Relaxed surfaces of AgCu2AsTe4 (I-42m)

Miller indices refer to the conventional cell with roughly a = 6.2 Å, c = 12.0 Å. A slab's termination, or an adsorbate's site, needn't be the most stable one. Unless it was free, the lattice is the bulk crystal's, which may come from another functional.

A (112) slab with H added as an adsorbate (Ag3As3Cu6HTe12), relaxed in r2SCAN with the first 12 atoms held:
25
Lattice="7.334 0 0 0 8.7171 0 0 0 22.3763" pbc="T T F"
As 4.857 0 5.659
Ag 4.757 4.359 6.436
Cu 1.115 2.093 6.484
Cu 1.115 6.624 6.484
Te 2.4 0 6.646
Te 2.081 4.359 6.683
Te 6.008 2.02 6.899
Te 6.008 6.697 6.899
Ag 2.153 0 9.455
Cu 5.82 2.179 9.455
As 2.153 4.359 9.455
Cu 5.82 6.538 9.455
Te 6.944 4.359 10.209
Te 6.856 0 10.274
Te 3.456 2.24 10.425
Te 3.456 6.477 10.425
As 6.908 0 12.937
Cu 3.18 2.111 12.98
Ag 6.974 4.359 13.029
Cu 3.18 6.606 12.98
Te 4.241 4.359 13.716
Te 4.379 0 13.757
Te 0.847 2.039 13.974
Te 0.847 6.678 13.974
H 4.31 4.359 15.383

A (112) slab with H added as an adsorbate (Ag3As3Cu6HTe12), relaxed in r2SCAN with the first 12 atoms held:
25
Lattice="7.334 0 0 0 8.7171 0 0 0 22.3763" pbc="T T F"
As 4.857 0 5.659
Ag 4.757 4.359 6.436
Cu 1.115 2.093 6.484
Cu 1.115 6.624 6.484
Te 2.4 0 6.646
Te 2.081 4.359 6.683
Te 6.008 2.02 6.899
Te 6.008 6.697 6.899
Ag 2.153 0 9.455
Cu 5.82 2.179 9.455
As 2.153 4.359 9.455
Cu 5.82 6.538 9.455
Te 6.933 4.359 10.164
Te 6.868 0 10.263
Te 3.45 2.252 10.468
Te 3.45 6.465 10.468
Ag 0.183 4.359 12.838
As 6.82 0 12.912
Cu 3.098 2.224 13.022
Cu 3.098 6.494 13.022
H 5.477 4.359 13.236
Te 4.26 0 13.636
Te 0.779 1.981 14.055
Te 4.041 4.359 14.14
Te 0.779 6.736 14.055

A (112) slab with Cl added as an adsorbate (Ag3As3ClCu6Te12), relaxed in r2SCAN with the first 12 atoms held:
25
Lattice="7.334 0 0 0 8.7171 0 0 0 22.3763" pbc="T T F"
As 4.857 0 5.659
Ag 4.757 4.359 6.436
Cu 1.115 2.093 6.484
Cu 1.115 6.624 6.484
Te 2.4 0 6.646
Te 2.081 4.359 6.683
Te 6.008 2.02 6.899
Te 6.008 6.697 6.899
Ag 2.153 0 9.455
Cu 5.82 2.179 9.455
As 2.153 4.359 9.455
Cu 5.82 6.538 9.455
Te 6.944 4.359 10.2
Te 6.855 0 10.272
Te 3.463 2.241 10.434
Te 3.463 6.476 10.434
As 6.888 8.716 12.936
Cu 3.152 2.112 12.977
Ag 6.943 4.359 13.003
Cu 3.152 6.602 12.977
Te 4.214 4.357 13.643
Te 4.359 8.716 13.774
Te 0.814 2.042 13.976
Te 0.815 6.674 13.978
Cl 4.37 4.356 16.017

A (112) slab with Cl added as an adsorbate (Ag3As3ClCu6Te12), relaxed in r2SCAN with the first 12 atoms held:
25
Lattice="7.334 0 0 0 8.7171 0 0 0 22.3763" pbc="T T F"
Te 0.845 2.084 5.968
Te 4.185 4.359 6.033
Te 0.845 6.633 5.968
Te 4.352 0 6.142
As 6.904 0 6.935
Cu 3.232 2.181 6.899
Ag 6.792 4.359 6.863
Cu 3.232 6.536 6.899
Te 3.46 2.245 9.455
Te 3.46 6.473 9.455
Te 6.847 0 9.581
Te 6.924 4.359 9.686
Ag 2.155 0.006 10.441
Cu 5.801 2.184 10.426
As 2.15 4.353 10.397
Cu 5.805 6.536 10.46
Te 5.955 2.138 12.979
Te 6.066 6.842 13.011
Te 2.009 4.507 13.062
Te 2.323 0.003 13.209
Cu 1.113 2.179 13.3
Ag 4.704 4.532 13.374
Cu 1.058 6.717 14.083
As 4.783 0.103 14.205
Cl 1.487 5.409 15.819

A (112) slab with Cl added as an adsorbate (Ag3As3ClCu6Te12), relaxed in r2SCAN with the first 12 atoms held:
25
Lattice="7.334 0 0 0 8.7171 0 0 0 22.3763" pbc="T T F"
Te 0.845 2.084 5.968
Te 4.185 4.359 6.033
Te 0.845 6.633 5.968
Te 4.352 0 6.142
As 6.904 0 6.935
Cu 3.232 2.181 6.899
Ag 6.792 4.359 6.863
Cu 3.232 6.536 6.899
Te 3.46 2.245 9.455
Te 3.46 6.473 9.455
Te 6.847 0 9.581
Te 6.924 4.359 9.686
Cu 5.811 2.191 10.41
As 2.166 4.359 10.391
Cu 5.811 6.526 10.41
Ag 2.17 0 10.587
Te 6.159 2.074 12.943
Te 6.16 6.642 12.944
Te 2.44 4.356 13.075
Cu 1.3 2.145 13.257
Cu 1.301 6.568 13.258
Te 2.549 8.715 13.368
Ag 5.16 4.36 14.07
As 5.081 0 14.199
Cl 3.242 4.347 15.732
